Relaxed structures from a DFT study of these cases:
- tricarbonyl(2,3-dimethylbutadiene)ruthenium adsorbed on AlN(0001), with NH2 on three in four of the top Al atoms and NH3 on the rest
- the reaction Ru(dmbd)(CO)3 → Ru(dmbd)(CO)2* + CO (Ru(dmbd)(CO)3 = tricarbonyl(2,3-dimethylbutadiene)ruthenium) on AlN(0001), with NH2 on three in four of the top Al atoms and NH3 on the rest
- the reaction N-H* + Ru(dmbd)(CO)3 → N-Ru(CO)3(dmbd·H)* (Ru(dmbd)(CO)3 = tricarbonyl(2,3-dimethylbutadiene)ruthenium) on AlN(0001), with NH2 on three in four of the top Al atoms and NH3 on the rest

They can include metastable forms and reference structures, such as a clean host or a free molecule. Learned potentials proposed many of the starting structures, and made any amorphous part.

A slab (Al48C9H46N60O3Ru), relaxed in r2SCAN+rVV10 with the first 57 atoms held:
167
Lattice="10.7517 0 0 -5.3759 9.3113 0 0 0 32.5" pbc="T T F"
H 1.787 0.009 6
H -0.886 1.552 6
H 1.786 3.095 6
H 7.163 3.113 6
H 4.49 4.656 6
H 1.787 6.216 6
H 7.163 6.199 6
H -0.885 7.759 6
H 1.787 9.303 6
N 7.169 0.002 7.022
N 4.48 1.552 7.023
N 9.854 1.552 7.022
N 1.793 3.106 7.022
N 7.169 3.103 7.022
N -0.896 4.656 7.023
N 4.478 4.656 7.022
N -3.583 6.209 7.023
N 1.793 6.206 7.022
N -0.897 7.76 7.023
N 4.48 7.759 7.023
N -3.583 9.31 7.023
Al 3.621 0.063 7.587
Al 0.896 1.552 7.617
Al 6.199 1.552 7.587
Al 3.62 3.04 7.587
Al -1.755 3.167 7.587
Al 0.823 4.656 7.587
Al 6.272 4.656 7.617
Al -1.755 6.144 7.587
Al 3.62 6.271 7.587
Al 0.896 7.76 7.617
Al 6.199 7.759 7.587
Al 3.621 9.248 7.587
N 3.584 0 9.482
N 8.96 0 9.482
N 0.896 1.552 9.482
N 6.272 1.552 9.482
N -1.792 3.104 9.482
N 3.584 3.104 9.482
N 0.896 4.656 9.482
N 6.272 4.656 9.482
N -1.792 6.208 9.482
N 3.584 6.208 9.482
N -4.48 7.759 9.482
N 0.896 7.759 9.482
Al 1.792 0 10.07
Al 7.168 0 10.07
Al -0.896 1.552 10.07
Al 4.48 1.552 10.07
Al 1.792 3.104 10.07
Al 7.168 3.104 10.07
Al -0.896 4.656 10.07
Al 4.48 4.656 10.07
Al -3.584 6.208 10.07
Al 1.792 6.208 10.07
Al -0.896 7.759 10.07
Al 4.48 7.759 10.07
N 1.788 0.006 11.948
N 1.787 3.1 11.948
N 4.485 4.654 11.948
N 1.79 6.213 11.948
N 7.165 6.203 11.947
N -0.89 7.759 11.947
N -0.894 1.551 11.954
N 4.482 1.552 11.956
N 7.169 3.107 11.953
N -0.896 4.654 11.957
N 4.478 7.761 11.957
N 1.79 9.31 11.954
Al 8.956 0.004 12.572
Al 0.893 1.553 12.585
Al 6.277 1.554 12.57
Al 3.578 3.107 12.556
Al 8.96 3.098 12.572
Al 0.903 4.658 12.56
Al 6.273 4.654 12.58
Al -1.794 6.212 12.556
Al 3.582 6.202 12.557
Al -4.474 7.76 12.556
Al 0.897 7.76 12.583
Al -1.795 9.306 12.556
N 3.573 3.105 14.434
N 0.906 4.663 14.44
N -1.793 6.214 14.431
N 3.586 6.198 14.435
N -4.473 7.759 14.432
N -1.797 9.305 14.432
N 0.891 1.554 14.466
N 6.272 1.561 14.458
N -1.786 3.1 14.461
N 6.272 4.652 14.46
N 0.899 7.761 14.463
N 3.577 9.309 14.462
Al 4.468 1.549 14.972
Al -0.891 4.667 14.978
Al 4.488 7.751 14.975
Al 7.156 0.003 15.09
Al 9.857 1.542 15.099
Al 1.783 3.106 15.074
Al 7.175 3.113 15.091
Al 4.48 4.645 15.058
Al -3.582 6.21 15.067
Al 1.799 6.216 15.074
Al -0.898 7.759 15.073
Al -3.582 9.31 15.072
N 7.019 0.047 16.935
N 1.825 0.053 16.934
N 9.891 1.421 16.945
N 4.381 1.556 16.91
N 1.693 3.139 16.936
N 7.274 3.207 16.939
N 4.511 4.551 16.922
N -0.836 4.743 16.909
N 7.109 6.203 16.928
N 1.887 6.283 16.937
N -0.866 7.706 16.932
N 4.529 7.662 16.911
H 0.939 0.466 17.231
H 3.495 1.091 17.19
H 4.402 2.54 17.221
H 0.003 4.237 17.237
H 7.209 5.228 17.22
H -0.793 5.74 17.195
H 5.375 7.128 17.187
H 3.666 7.186 17.228
H -0.066 8.264 17.233
H 5.174 1.031 17.286
H 1.667 2.206 17.335
H -1.679 4.324 17.303
H 5.347 5.017 17.263
H 1.103 6.787 17.338
H 4.585 8.6 17.309
H 7.176 0.939 17.383
H 9.087 1.063 17.44
H 7.986 2.651 17.393
H 2.499 3.564 17.38
H 3.755 5.073 17.356
H 1.821 5.37 17.375
H -2.865 6.666 17.383
H -1.652 8.154 17.388
H -3.548 8.458 17.387
H -0.393 2.106 17.523
H 6.449 3.236 17.522
H 2.041 8.634 17.516
H 4.226 3.606 19.297
H 5.544 5.199 19.323
O 0.418 5.039 19.745
O 3.277 8.583 19.7
H 2.963 2.733 20.179
H 6.08 6.638 20.194
C 3.946 3.198 20.268
C 1.305 5.464 20.336
C 5.857 5.575 20.294
C 3.061 7.637 20.317
H 4.658 2.404 20.52
H 6.794 5.072 20.56
C 3.945 4.229 21.357
C 4.84 5.34 21.368
Ru 2.752 6.103 21.407
H 2.221 3.416 22.35
C 2.996 4.17 22.435
H 5.255 7.189 22.382
C 4.683 6.27 22.453
C 1.725 6.935 22.788
H 3.317 4.358 23.452
H 4.558 5.908 23.466
O 1.145 7.409 23.652

A slab (Al48H36N60), relaxed in r2SCAN+rVV10 with the first 57 atoms held:
144
Lattice="10.7517 0 0 -5.3759 9.3113 0 0 0 32.5" pbc="T T F"
H 1.787 0.009 6
H -0.886 1.552 6
H 1.786 3.095 6
H 7.163 3.113 6
H 4.49 4.656 6
H 1.787 6.216 6
H 7.163 6.199 6
H -0.885 7.759 6
H 1.787 9.303 6
N 7.169 0.002 7.022
N 4.48 1.552 7.023
N 9.854 1.552 7.022
N 1.793 3.106 7.022
N 7.169 3.103 7.022
N -0.896 4.656 7.023
N 4.478 4.656 7.022
N -3.583 6.209 7.023
N 1.793 6.206 7.022
N -0.897 7.76 7.023
N 4.48 7.759 7.023
N -3.583 9.31 7.023
Al 3.621 0.063 7.587
Al 0.896 1.552 7.617
Al 6.199 1.552 7.587
Al 3.62 3.04 7.587
Al -1.755 3.167 7.587
Al 0.823 4.656 7.587
Al 6.272 4.656 7.617
Al -1.755 6.144 7.587
Al 3.62 6.271 7.587
Al 0.896 7.76 7.617
Al 6.199 7.759 7.587
Al 3.621 9.248 7.587
N 3.584 0 9.482
N 8.96 0 9.482
N 0.896 1.552 9.482
N 6.272 1.552 9.482
N -1.792 3.104 9.482
N 3.584 3.104 9.482
N 0.896 4.656 9.482
N 6.272 4.656 9.482
N -1.792 6.208 9.482
N 3.584 6.208 9.482
N -4.48 7.759 9.482
N 0.896 7.759 9.482
Al 1.792 0 10.07
Al 7.168 0 10.07
Al -0.896 1.552 10.07
Al 4.48 1.552 10.07
Al 1.792 3.104 10.07
Al 7.168 3.104 10.07
Al -0.896 4.656 10.07
Al 4.48 4.656 10.07
Al -3.584 6.208 10.07
Al 1.792 6.208 10.07
Al -0.896 7.759 10.07
Al 4.48 7.759 10.07
N 1.791 0.007 11.945
N 7.163 6.203 11.945
N -0.889 7.757 11.945
N -0.892 1.549 11.952
N 4.48 1.554 11.957
N 1.787 3.103 11.951
N 7.169 3.109 11.951
N -0.895 4.654 11.958
N 4.483 4.652 11.951
N 1.794 6.213 11.951
N 4.478 7.759 11.957
N 1.788 9.31 11.952
Al 8.953 0.003 12.567
Al 0.895 1.554 12.582
Al 6.278 1.556 12.566
Al 3.576 3.107 12.566
Al 8.96 3.097 12.567
Al 0.903 4.661 12.566
Al 6.271 4.654 12.582
Al -1.798 6.212 12.553
Al 3.585 6.199 12.566
Al -4.474 7.763 12.553
Al 0.898 7.759 12.582
Al -1.792 9.304 12.553
N -1.804 6.212 14.427
N -4.47 7.768 14.427
N -1.789 9.298 14.427
N 0.896 1.554 14.461
N 6.275 1.564 14.45
N -1.783 3.096 14.451
N 3.564 3.099 14.452
N 0.902 4.675 14.452
N 6.27 4.655 14.46
N 3.597 6.193 14.452
N 0.898 7.759 14.461
N 3.572 9.308 14.451
Al 4.474 1.544 14.969
Al -0.9 4.665 14.969
Al 4.489 7.758 14.969
Al 1.802 0.004 15.063
Al 7.155 0.005 15.088
Al 9.858 1.538 15.088
Al 1.768 3.11 15.085
Al 7.178 3.113 15.088
Al 4.486 4.632 15.084
Al 1.81 6.225 15.085
Al 7.159 6.213 15.063
Al -0.897 7.749 15.063
N 1.877 0.1 16.924
N 7.005 0.053 16.931
N 9.891 1.385 16.932
N 4.424 1.467 16.9
N 1.58 3.163 16.927
N 7.298 3.216 16.931
N 4.534 4.442 16.926
N -0.942 4.749 16.901
N 7.038 6.23 16.923
N 1.948 6.362 16.927
N -0.852 7.637 16.924
N 4.583 7.751 16.9
H 1.027 0.564 17.24
H 5.214 0.886 17.209
H 3.521 1.023 17.175
H -1.841 4.357 17.21
H 7.063 5.262 17.239
H -0.874 5.753 17.174
H 5.418 7.189 17.173
H -0.027 8.142 17.241
H 4.694 8.725 17.21
H 4.517 2.417 17.268
H -0.167 4.193 17.271
H 3.713 7.359 17.269
H 7.185 0.912 17.428
H 9.06 1.103 17.43
H 7.96 2.634 17.42
H 1.788 4.03 17.4
H 3.678 4.19 17.398
H 2.592 5.746 17.403
H -2.929 6.66 17.399
H -1.618 8.102 17.398
H -3.521 8.517 17.4
H -0.347 2.077 17.461
H 1.89 2.391 17.503
H 6.443 3.308 17.465
H 5.051 5.093 17.503
H 1.123 6.483 17.5
H 1.971 8.571 17.459

A slab (Al48C8H46N60O2Ru), relaxed in r2SCAN+rVV10 with the first 57 atoms held:
165
Lattice="10.7517 0 0 -5.3759 9.3113 0 0 0 32.5" pbc="T T F"
H 1.787 0.009 6
H -0.886 1.552 6
H 1.786 3.095 6
H 7.163 3.113 6
H 4.49 4.656 6
H 1.787 6.216 6
H 7.163 6.199 6
H -0.885 7.759 6
H 1.787 9.303 6
N 7.169 0.002 7.022
N 4.48 1.552 7.023
N 9.854 1.552 7.022
N 1.793 3.106 7.022
N 7.169 3.103 7.022
N -0.896 4.656 7.023
N 4.478 4.656 7.022
N -3.583 6.209 7.023
N 1.793 6.206 7.022
N -0.897 7.76 7.023
N 4.48 7.759 7.023
N -3.583 9.31 7.023
Al 3.621 0.063 7.587
Al 0.896 1.552 7.617
Al 6.199 1.552 7.587
Al 3.62 3.04 7.587
Al -1.755 3.167 7.587
Al 0.823 4.656 7.587
Al 6.272 4.656 7.617
Al -1.755 6.144 7.587
Al 3.62 6.271 7.587
Al 0.896 7.76 7.617
Al 6.199 7.759 7.587
Al 3.621 9.248 7.587
N 3.584 0 9.482
N 8.96 0 9.482
N 0.896 1.552 9.482
N 6.272 1.552 9.482
N -1.792 3.104 9.482
N 3.584 3.104 9.482
N 0.896 4.656 9.482
N 6.272 4.656 9.482
N -1.792 6.208 9.482
N 3.584 6.208 9.482
N -4.48 7.759 9.482
N 0.896 7.759 9.482
Al 1.792 0 10.07
Al 7.168 0 10.07
Al -0.896 1.552 10.07
Al 4.48 1.552 10.07
Al 1.792 3.104 10.07
Al 7.168 3.104 10.07
Al -0.896 4.656 10.07
Al 4.48 4.656 10.07
Al -3.584 6.208 10.07
Al 1.792 6.208 10.07
Al -0.896 7.759 10.07
Al 4.48 7.759 10.07
N 1.789 0.009 11.945
N 4.484 4.651 11.948
N 7.162 6.205 11.946
N -0.891 7.757 11.943
N 9.857 1.546 11.956
N 4.482 1.554 11.957
N 1.787 3.101 11.95
N 7.17 3.108 11.953
N -0.895 4.654 11.955
N 1.795 6.212 11.95
N 4.478 7.763 11.96
N 1.789 9.31 11.953
Al -1.794 9.305 12.55
Al 8.951 0.003 12.58
Al 0.894 1.553 12.588
Al 6.279 1.555 12.566
Al -1.789 3.097 12.568
Al 3.576 3.107 12.565
Al 0.903 4.659 12.563
Al 6.271 4.655 12.58
Al -1.797 6.211 12.552
Al 3.59 6.2 12.562
Al -4.473 7.765 12.556
Al 0.896 7.759 12.574
N 3.568 3.099 14.447
N 0.905 4.672 14.444
N -1.801 6.212 14.427
N 3.609 6.193 14.441
N -4.469 7.772 14.431
N -1.791 9.301 14.422
N 0.891 1.555 14.469
N 6.279 1.559 14.454
N -1.778 3.098 14.451
N 6.272 4.656 14.457
N 0.892 7.757 14.451
N 3.558 9.304 14.48
Al 4.476 1.544 14.962
Al -0.892 4.667 14.976
Al 4.493 7.753 14.984
Al 1.802 0.008 15.07
Al 9.852 1.542 15.107
Al 1.774 3.113 15.088
Al 7.186 3.119 15.081
Al 4.489 4.633 15.085
Al -3.587 6.215 15.061
Al 1.82 6.222 15.061
Al -0.899 7.753 15.057
Al 1.753 9.301 15.09
N 1.905 0.124 16.925
N -0.818 1.442 16.949
N 4.427 1.505 16.885
N 1.615 3.197 16.928
N 7.304 3.224 16.916
N 4.543 4.453 16.927
N -0.917 4.785 16.907
N 7.057 6.242 16.921
N 1.973 6.389 16.876
N -0.822 7.672 16.907
N 4.636 7.751 16.916
N 7.096 0.117 17.009
H 3.513 1.066 17.147
H 7.343 1.1 17.127
H 4.495 2.477 17.214
H -1.816 4.417 17.232
H 7.082 5.277 17.246
H -0.837 5.793 17.167
H 5.489 7.193 17.165
H 4.758 8.719 17.24
H 1.069 0.588 17.273
H 5.178 0.958 17.308
H -0.153 4.231 17.301
H 3.794 7.339 17.324
H 0.017 8.12 17.267
H 2.536 8.88 17.257
H -0.18 2.107 17.377
H 1.774 4.091 17.373
H 3.679 4.252 17.409
H 2.599 5.809 17.412
H 1.174 6.61 17.449
H -2.916 6.684 17.396
H -1.568 8.132 17.414
H -3.446 8.562 17.437
H 1.951 2.463 17.537
H 8.006 2.742 17.456
H 6.459 3.316 17.462
H 5.091 5.086 17.494
H 9.188 1.25 17.6
H 4.266 1.031 19.409
H 5.643 2.457 19.382
Ru 1.474 9.275 19.454
C 1.427 7.412 19.688
H -1.343 8.589 19.827
C 3.33 9.302 19.785
C 4.682 0.147 19.878
C 6.542 2.119 19.89
H 7.359 2.833 19.86
O 1.353 6.297 19.986
O 9.804 0.006 20.145
C 5.457 0.284 21.075
C 6.434 1.334 21.082
H 8.242 2.099 21.933
H -0.575 7.742 21.914
C -0.115 8.674 22.241
C 7.34 1.577 22.251
H 7.636 0.66 22.758
H 0.815 8.435 22.756
H 6.83 2.215 22.98
H -0.791 9.139 22.965

A slab (Al48C8H46N60O2Ru), relaxed in r2SCAN+rVV10 with the first 57 atoms held:
165
Lattice="10.7517 0 0 -5.3759 9.3113 0 0 0 32.5" pbc="T T F"
H 1.787 0.009 6
H -0.886 1.552 6
H 1.786 3.095 6
H 7.163 3.113 6
H 4.49 4.656 6
H 1.787 6.216 6
H 7.163 6.199 6
H -0.885 7.759 6
H 1.787 9.303 6
N 7.169 0.002 7.022
N 4.48 1.552 7.023
N 9.854 1.552 7.022
N 1.793 3.106 7.022
N 7.169 3.103 7.022
N -0.896 4.656 7.023
N 4.478 4.656 7.022
N -3.583 6.209 7.023
N 1.793 6.206 7.022
N -0.897 7.76 7.023
N 4.48 7.759 7.023
N -3.583 9.31 7.023
Al 3.621 0.063 7.587
Al 0.896 1.552 7.617
Al 6.199 1.552 7.587
Al 3.62 3.04 7.587
Al -1.755 3.167 7.587
Al 0.823 4.656 7.587
Al 6.272 4.656 7.617
Al -1.755 6.144 7.587
Al 3.62 6.271 7.587
Al 0.896 7.76 7.617
Al 6.199 7.759 7.587
Al 3.621 9.248 7.587
N 3.584 0 9.482
N 8.96 0 9.482
N 0.896 1.552 9.482
N 6.272 1.552 9.482
N -1.792 3.104 9.482
N 3.584 3.104 9.482
N 0.896 4.656 9.482
N 6.272 4.656 9.482
N -1.792 6.208 9.482
N 3.584 6.208 9.482
N -4.48 7.759 9.482
N 0.896 7.759 9.482
Al 1.792 0 10.07
Al 7.168 0 10.07
Al -0.896 1.552 10.07
Al 4.48 1.552 10.07
Al 1.792 3.104 10.07
Al 7.168 3.104 10.07
Al -0.896 4.656 10.07
Al 4.48 4.656 10.07
Al -3.584 6.208 10.07
Al 1.792 6.208 10.07
Al -0.896 7.759 10.07
Al 4.48 7.759 10.07
N 1.79 0.005 11.945
N 7.163 3.108 11.949
N 7.163 6.204 11.946
N -0.888 7.758 11.947
N 1.79 9.307 11.948
N -0.891 1.548 11.951
N 4.48 1.554 11.957
N 1.79 3.103 11.953
N -0.894 4.655 11.953
N 4.482 4.655 11.953
N 1.793 6.211 11.955
N 4.479 7.759 11.96
Al 8.954 0.003 12.568
Al 6.277 1.55 12.559
Al 0.899 1.553 12.581
Al 3.58 3.109 12.571
Al 8.958 3.099 12.553
Al 0.9 4.658 12.569
Al 6.269 4.657 12.583
Al -1.797 6.21 12.553
Al 3.585 6.202 12.573
Al -4.474 7.762 12.559
Al 0.899 7.76 12.582
Al -1.794 9.306 12.553
N 6.277 1.546 14.442
N 8.957 3.099 14.425
N -1.8 6.209 14.427
N -4.47 7.767 14.437
N -1.792 9.302 14.426
N 8.946 0.002 14.456
N 0.901 1.554 14.46
N 3.578 3.101 14.459
N 0.895 4.664 14.456
N 6.268 4.657 14.462
N 3.593 6.203 14.461
N 0.902 7.764 14.464
Al 4.483 1.54 14.975
Al -0.908 4.655 14.978
Al 4.489 7.764 14.988
Al 1.802 0.007 15.07
Al 7.153 0.009 15.093
Al -0.895 1.556 15.064
Al 1.781 3.108 15.092
Al 7.173 3.104 15.066
Al 4.485 4.645 15.099
Al 1.8 6.214 15.083
Al 7.165 6.208 15.068
Al -0.895 7.752 15.05
N 1.899 0.106 16.928
N -0.839 1.495 16.913
N 4.473 1.481 16.905
N 7.21 3.148 16.915
N 1.653 3.171 16.936
N 4.516 4.518 16.944
N -1.001 4.66 16.913
N 7.074 6.236 16.927
N 1.906 6.318 16.923
N -0.84 7.649 16.89
N 4.629 7.809 16.923
N 1.879 9.27 17.014
H 1.983 8.247 17.114
H 8.196 0.306 17.196
H 3.586 1.015 17.189
H -0.043 2.058 17.216
H 6.315 3.53 17.223
H -1.888 4.195 17.189
H -0.98 5.644 17.23
H 5.496 7.289 17.182
H 4.697 8.798 17.22
H 1.095 0.579 17.326
H 5.264 0.972 17.31
H 4.513 2.437 17.269
H -0.213 4.136 17.3
H 7.04 5.303 17.326
H 0.006 8.013 17.311
H 9.135 1.888 17.428
H 7.258 2.247 17.38
H 1.776 4.072 17.377
H 3.679 4.213 17.421
H 2.647 5.821 17.396
H -2.883 6.663 17.39
H 3.827 7.385 17.384
H -1.576 8.115 17.406
H -3.457 8.529 17.415
H 2.026 2.451 17.538
H 5.001 5.18 17.535
H 1.1 6.358 17.531
H 6.336 2.794 19.334
Ru 6.904 0.064 19.413
H 8.285 2.47 19.368
C 2.61 7.862 19.691
C -0.032 8.367 19.697
H 9.549 1.242 19.84
H 4.746 2.02 19.768
C 5.829 1.965 19.817
C 8.505 1.534 19.872
O 3.266 6.951 19.975
O -0.986 7.82 20.055
C 6.365 1.409 21.026
C 7.779 1.18 21.053
H 4.451 0.913 21.843
H 9.411 0.109 21.926
C 8.47 0.566 22.233
C 5.475 1.067 22.183
H 5.795 0.174 22.718
H 2.493 9.119 22.733
H 5.465 1.9 22.892
H 8.705 1.345 22.965

A slab (Al48H36N60), relaxed in r2SCAN+rVV10 with the first 57 atoms held:
144
Lattice="10.7517 0 0 -5.3759 9.3113 0 0 0 32.5" pbc="T T F"
H 1.787 0.009 6
H -0.886 1.552 6
H 1.786 3.095 6
H 7.163 3.113 6
H 4.49 4.656 6
H 1.787 6.216 6
H 7.163 6.199 6
H -0.885 7.759 6
H 1.787 9.303 6
N 7.169 0.002 7.022
N 4.48 1.552 7.023
N 9.854 1.552 7.022
N 1.793 3.106 7.022
N 7.169 3.103 7.022
N -0.896 4.656 7.023
N 4.478 4.656 7.022
N -3.583 6.209 7.023
N 1.793 6.206 7.022
N -0.897 7.76 7.023
N 4.48 7.759 7.023
N -3.583 9.31 7.023
Al 3.621 0.063 7.587
Al 0.896 1.552 7.617
Al 6.199 1.552 7.587
Al 3.62 3.041 7.587
Al -1.755 3.167 7.587
Al 0.823 4.656 7.587
Al 6.272 4.656 7.617
Al -1.755 6.144 7.587
Al 3.62 6.271 7.587
Al 0.896 7.76 7.617
Al 6.199 7.759 7.587
Al 3.621 9.248 7.587
N 3.584 0 9.482
N 8.96 0 9.482
N 0.896 1.552 9.482
N 6.272 1.552 9.482
N -1.792 3.104 9.482
N 3.584 3.104 9.482
N 0.896 4.656 9.482
N 6.272 4.656 9.482
N -1.792 6.207 9.482
N 3.584 6.207 9.482
N -4.48 7.759 9.482
N 0.896 7.759 9.482
Al 1.792 0 10.07
Al 7.168 0 10.07
Al -0.896 1.552 10.07
Al 4.48 1.552 10.07
Al 1.792 3.104 10.07
Al 7.168 3.104 10.07
Al -0.896 4.656 10.07
Al 4.48 4.656 10.07
Al -3.584 6.207 10.07
Al 1.792 6.207 10.07
Al -0.896 7.759 10.07
Al 4.48 7.759 10.07
N 1.791 0.007 11.946
N 7.162 6.203 11.946
N -0.889 7.757 11.946
N -0.892 1.549 11.952
N 4.48 1.554 11.958
N 1.787 3.103 11.951
N 7.168 3.108 11.952
N -0.894 4.654 11.958
N 4.483 4.651 11.952
N 1.794 6.212 11.951
N 4.478 7.759 11.958
N 1.787 9.31 11.952
Al 8.953 0.003 12.567
Al 0.895 1.553 12.582
Al 6.278 1.556 12.567
Al 3.576 3.107 12.567
Al 8.96 3.097 12.567
Al 0.903 4.661 12.567
Al 6.271 4.654 12.582
Al -1.798 6.212 12.553
Al 3.585 6.199 12.567
Al -4.474 7.762 12.553
Al 0.898 7.759 12.583
Al -1.792 9.304 12.553
N -1.805 6.212 14.428
N -4.47 7.768 14.428
N -1.789 9.298 14.428
N 0.896 1.554 14.461
N 6.275 1.563 14.452
N -1.783 3.095 14.451
N 3.564 3.099 14.453
N 0.902 4.675 14.452
N 6.27 4.654 14.461
N 3.598 6.193 14.452
N 0.898 7.759 14.461
N 3.572 9.308 14.451
Al 4.474 1.544 14.97
Al -0.9 4.665 14.969
Al 4.489 7.758 14.97
Al 1.801 0.004 15.063
Al 7.155 0.005 15.089
Al 9.859 1.538 15.088
Al 1.768 3.11 15.085
Al 7.179 3.113 15.089
Al 4.486 4.632 15.085
Al 1.81 6.225 15.085
Al 7.159 6.214 15.063
Al -0.897 7.749 15.063
N 1.876 0.102 16.924
N 7.007 0.051 16.933
N 9.887 1.381 16.932
N 4.421 1.465 16.901
N 1.578 3.164 16.928
N 7.295 3.217 16.933
N 4.532 4.44 16.928
N -0.943 4.747 16.9
N 7.036 6.23 16.924
N 1.951 6.359 16.928
N -0.851 7.633 16.924
N 4.584 7.751 16.901
H 1.023 0.564 17.238
H 5.208 0.882 17.211
H 3.516 1.024 17.174
H -1.841 4.354 17.209
H 7.061 5.262 17.241
H -0.874 5.751 17.174
H 5.419 7.188 17.173
H -0.025 8.138 17.241
H 4.696 8.724 17.212
H 4.517 2.415 17.271
H -0.167 4.189 17.268
H 3.713 7.359 17.27
H 7.174 0.909 17.435
H 9.05 1.093 17.416
H 7.95 2.63 17.427
H 1.787 4.031 17.402
H 3.675 4.181 17.396
H 2.603 5.744 17.394
H -2.933 6.661 17.402
H -1.616 8.096 17.401
H -3.518 8.52 17.402
H -0.364 2.076 17.469
H 1.88 2.39 17.504
H 6.437 3.314 17.461
H 5.041 5.093 17.508
H 1.129 6.471 17.506
H 1.968 8.568 17.462

A slab (Al48C9H46N60O3Ru), relaxed in r2SCAN+rVV10 with the first 57 atoms held:
167
Lattice="10.7517 0 0 -5.3759 9.3113 0 0 0 32.5" pbc="T T F"
H 1.787 0.009 6
H -0.886 1.552 6
H 1.786 3.095 6
H 7.163 3.113 6
H 4.49 4.656 6
H 1.787 6.216 6
H 7.163 6.199 6
H -0.885 7.759 6
H 1.787 9.303 6
N 7.169 0.002 7.022
N 4.48 1.552 7.023
N 9.854 1.552 7.022
N 1.793 3.106 7.022
N 7.169 3.103 7.022
N -0.896 4.656 7.023
N 4.478 4.656 7.022
N -3.583 6.209 7.023
N 1.793 6.206 7.022
N -0.897 7.76 7.023
N 4.48 7.759 7.023
N -3.583 9.31 7.023
Al 3.621 0.063 7.587
Al 0.896 1.552 7.617
Al 6.199 1.552 7.587
Al 3.62 3.04 7.587
Al -1.755 3.167 7.587
Al 0.823 4.656 7.587
Al 6.272 4.656 7.617
Al -1.755 6.144 7.587
Al 3.62 6.271 7.587
Al 0.896 7.76 7.617
Al 6.199 7.759 7.587
Al 3.621 9.248 7.587
N 3.584 0 9.482
N 8.96 0 9.482
N 0.896 1.552 9.482
N 6.272 1.552 9.482
N -1.792 3.104 9.482
N 3.584 3.104 9.482
N 0.896 4.656 9.482
N 6.272 4.656 9.482
N -1.792 6.208 9.482
N 3.584 6.208 9.482
N -4.48 7.759 9.482
N 0.896 7.759 9.482
Al 1.792 0 10.07
Al 7.168 0 10.07
Al -0.896 1.552 10.07
Al 4.48 1.552 10.07
Al 1.792 3.104 10.07
Al 7.168 3.104 10.07
Al -0.896 4.656 10.07
Al 4.48 4.656 10.07
Al -3.584 6.208 10.07
Al 1.792 6.208 10.07
Al -0.896 7.759 10.07
Al 4.48 7.759 10.07
N 1.795 0.007 11.948
N -0.887 1.548 11.948
N 7.163 3.107 11.949
N 7.165 6.203 11.942
N 4.477 1.552 11.957
N 1.792 3.103 11.955
N -0.893 4.656 11.954
N 4.48 4.652 11.95
N 1.789 6.213 11.955
N -0.89 7.76 11.951
N 4.479 7.758 11.957
N 1.787 9.308 11.95
Al 8.958 3.097 12.547
Al 8.955 0.005 12.553
Al 0.903 1.553 12.584
Al 6.267 1.552 12.564
Al 3.583 3.102 12.584
Al 0.902 4.656 12.568
Al 6.267 4.659 12.574
Al -1.797 6.213 12.554
Al 3.583 6.198 12.563
Al -4.468 7.763 12.551
Al 0.894 7.762 12.584
Al -1.79 9.309 12.578
N 8.955 0.002 14.438
N 6.276 1.551 14.444
N 8.96 3.093 14.42
N 6.264 4.661 14.449
N -1.803 6.207 14.429
N 3.586 6.2 14.448
N -4.469 7.763 14.424
N 0.903 1.554 14.464
N 3.579 3.1 14.47
N 0.895 4.667 14.458
N 0.901 7.771 14.473
N -1.789 9.296 14.457
Al 4.492 7.758 14.947
Al 7.17 3.111 15.036
Al -0.91 4.651 14.963
Al 1.797 0.001 15.084
Al 7.182 0.024 15.056
Al 4.483 1.538 15.076
Al -0.889 1.55 15.061
Al 1.785 3.107 15.1
Al 4.481 4.642 15.094
Al 1.798 6.218 15.071
Al 7.156 6.208 15.066
Al -0.899 7.745 15.081
N 1.818 0.04 16.935
N 4.506 1.406 16.938
N 9.86 1.459 16.916
N 7.19 3.134 16.903
N -1.012 4.63 16.896
N 4.506 4.587 16.94
N 7.039 6.23 16.926
N 1.921 6.34 16.931
N -0.943 7.562 16.944
N 4.531 7.847 16.869
H 6.037 0.222 16.997
N 1.598 3.157 16.95
N 1.674 9.307 16.997
H 1.766 8.281 17.115
H 4.581 8.861 17.104
H 3.605 1.018 17.233
H 7.133 2.163 17.2
H 6.277 3.524 17.155
H -1.882 4.129 17.156
H -1.047 5.614 17.22
H 5.378 7.348 17.195
H 1.038 0.547 17.336
H 8.994 1.777 17.33
H -0.168 2.074 17.287
H -0.202 4.124 17.268
H 7.009 5.294 17.316
H 2.695 5.773 17.269
H 3.692 7.441 17.282
H 4.621 2.309 17.383
H 1.881 4.017 17.399
H -2.891 6.647 17.353
H -0.065 7.74 17.413
H -1.586 8.226 17.364
H -3.575 8.455 17.405
H 2.009 2.388 17.467
H 3.811 4.081 17.466
H 4.983 5.25 17.532
H 1.121 6.145 17.519
Ru 7.157 0.41 19.21
H 6.46 3.191 19.222
C 5.176 0.478 19.273
H 8.522 3.65 19.33
C 9.072 0.08 19.376
O 4.749 9.042 19.644
O 4.109 0.345 19.656
C -1.646 3.142 20.086
H -0.584 3.36 20.12
C 6.244 2.978 20.271
C 1.612 8.33 20.347
H 5.186 2.733 20.361
H 6.417 3.91 20.82
C 7.12 1.876 20.864
C 8.558 2.256 20.94
O 1.51 7.404 21.026
H -0.291 1.811 21.831
H 5.499 1.059 22.039
C 9.403 1.617 22.005
H 9.257 0.536 22.057
C 6.527 1.394 22.177
H 7.088 0.577 22.628
H 6.505 2.22 22.899
H 9.136 2.015 22.987
